Relaxed structures: Pm-3m LaZn(100) on Pnma SrGd2O4(001)

8 cells of LaZn(100) on 3 of SrGd2O4(001), with [01-1] along [100]; the film is strained by −2.1% and −4.9% in the plane and +4.8% along its normal. The learned potential PET-MAD placed the film on the substrate, for up to three pairs of terminations. DFT then relaxed up to 6 Å on each side of the interface, with the rest of the substrate held and the rest of the film rigid, and the same atoms of each slab alone.

The strained slab of Pm-3m LaZn(100) alone (32 La and 32 Zn atoms), relaxed in r2SCAN+rVV10:
64
Lattice="0 10.0542 0 -10.3514 0 0 0 0 26.88" pbc="T T F"
La -10.187 0.516 6.832
La -5.012 0.516 6.832
La -7.599 3.03 6.832
La -2.424 3.03 6.832
La -10.187 5.543 6.832
La -5.012 5.543 6.832
La -7.599 8.057 6.832
La -2.424 8.057 6.832
Zn -7.599 0.516 8.588
Zn -2.424 0.516 8.588
Zn -10.187 3.03 8.588
Zn -5.012 3.03 8.588
Zn -7.599 5.543 8.588
Zn -2.424 5.543 8.588
Zn -10.187 8.057 8.588
Zn -5.012 8.057 8.588
La -10.187 0.517 10.574
La -5.011 0.517 10.574
La -7.599 3.03 10.574
La -2.424 3.03 10.574
La -10.187 5.544 10.574
La -5.011 5.544 10.574
La -7.599 8.057 10.574
La -2.424 8.057 10.574
Zn -7.599 0.517 12.467
Zn -2.424 0.517 12.467
Zn -10.187 3.031 12.467
Zn -5.012 3.031 12.467
Zn -7.599 5.544 12.467
Zn -2.424 5.544 12.467
Zn -10.187 8.058 12.467
Zn -5.012 8.058 12.467
La -10.187 0.517 14.425
La -5.012 0.517 14.425
La -7.599 3.031 14.425
La -2.424 3.031 14.425
La -10.187 5.544 14.425
La -5.012 5.544 14.425
La -7.599 8.058 14.425
La -2.424 8.058 14.425
Zn -7.591 0.517 16.377
Zn -2.416 0.517 16.377
Zn -10.179 3.031 16.377
Zn -5.003 3.031 16.377
Zn -7.591 5.545 16.377
Zn -2.416 5.545 16.377
Zn -10.179 8.058 16.377
Zn -5.003 8.058 16.377
La -10.183 0.508 18.314
La -5.008 0.508 18.314
La -7.596 3.022 18.314
La -2.42 3.022 18.314
La -10.183 5.535 18.314
La -5.008 5.535 18.314
La -7.596 8.049 18.314
La -2.42 8.049 18.314
Zn -7.591 0.509 20.104
Zn -2.416 0.509 20.104
Zn -10.179 3.023 20.104
Zn -5.003 3.023 20.104
Zn -7.591 5.536 20.104
Zn -2.416 5.536 20.104
Zn -10.179 8.05 20.104
Zn -5.003 8.05 20.104

The strained slab of Pm-3m LaZn(100) alone (32 La and 32 Zn atoms), relaxed in r2SCAN+rVV10:
64
Lattice="0 10.0542 0 -10.3514 0 0 0 0 26.88" pbc="T T F"
Zn -2.618 0.51 6.795
Zn -4.539 2.388 6.78
Zn -0.699 2.386 6.785
Zn -2.619 4.263 6.781
Zn -7.796 5.538 6.796
Zn -9.715 7.415 6.782
Zn -5.876 7.414 6.785
Zn -7.796 9.29 6.783
La -7.796 2.389 7.707
La -2.62 7.415 7.708
La -5.203 4.901 8.504
La -0.039 4.905 8.505
La -5.214 9.932 8.504
La -0.025 9.928 8.506
La -2.621 2.393 9.188
La -7.796 7.42 9.192
Zn -7.797 0.376 10.234
Zn -9.868 2.394 10.247
Zn -7.798 4.41 10.224
Zn -2.622 5.402 10.235
Zn -4.692 7.42 10.247
Zn -2.622 9.438 10.225
Zn -5.727 2.393 10.251
Zn -0.552 7.42 10.251
La -7.8 2.398 12.414
La -2.624 2.398 12.414
La -5.212 4.911 12.414
La -0.036 4.911 12.414
La -7.8 7.425 12.414
La -2.624 7.425 12.414
La -5.212 9.938 12.414
La -0.036 9.938 12.414
Zn -5.212 2.398 14.372
Zn -0.036 2.398 14.372
Zn -7.8 4.911 14.372
Zn -2.624 4.911 14.372
Zn -5.212 7.425 14.372
Zn -0.036 7.425 14.372
Zn -7.8 9.938 14.372
Zn -2.624 9.938 14.372
La -7.801 2.393 16.259
La -2.626 2.393 16.259
La -5.214 4.907 16.259
La -0.038 4.907 16.259
La -7.801 7.42 16.259
La -2.626 7.42 16.259
La -5.214 9.934 16.259
La -0.038 9.934 16.259
Zn -5.21 2.392 18.277
Zn -0.034 2.392 18.277
Zn -7.798 4.905 18.277
Zn -2.622 4.905 18.277
Zn -5.21 7.419 18.277
Zn -0.034 7.419 18.277
Zn -7.798 9.932 18.277
Zn -2.622 9.932 18.277
La -7.8 2.386 20.066
La -2.625 2.386 20.066
La -5.213 4.899 20.066
La -0.037 4.899 20.066
La -7.8 7.413 20.066
La -2.625 7.413 20.066
La -5.213 9.927 20.066
La -0.037 9.927 20.066
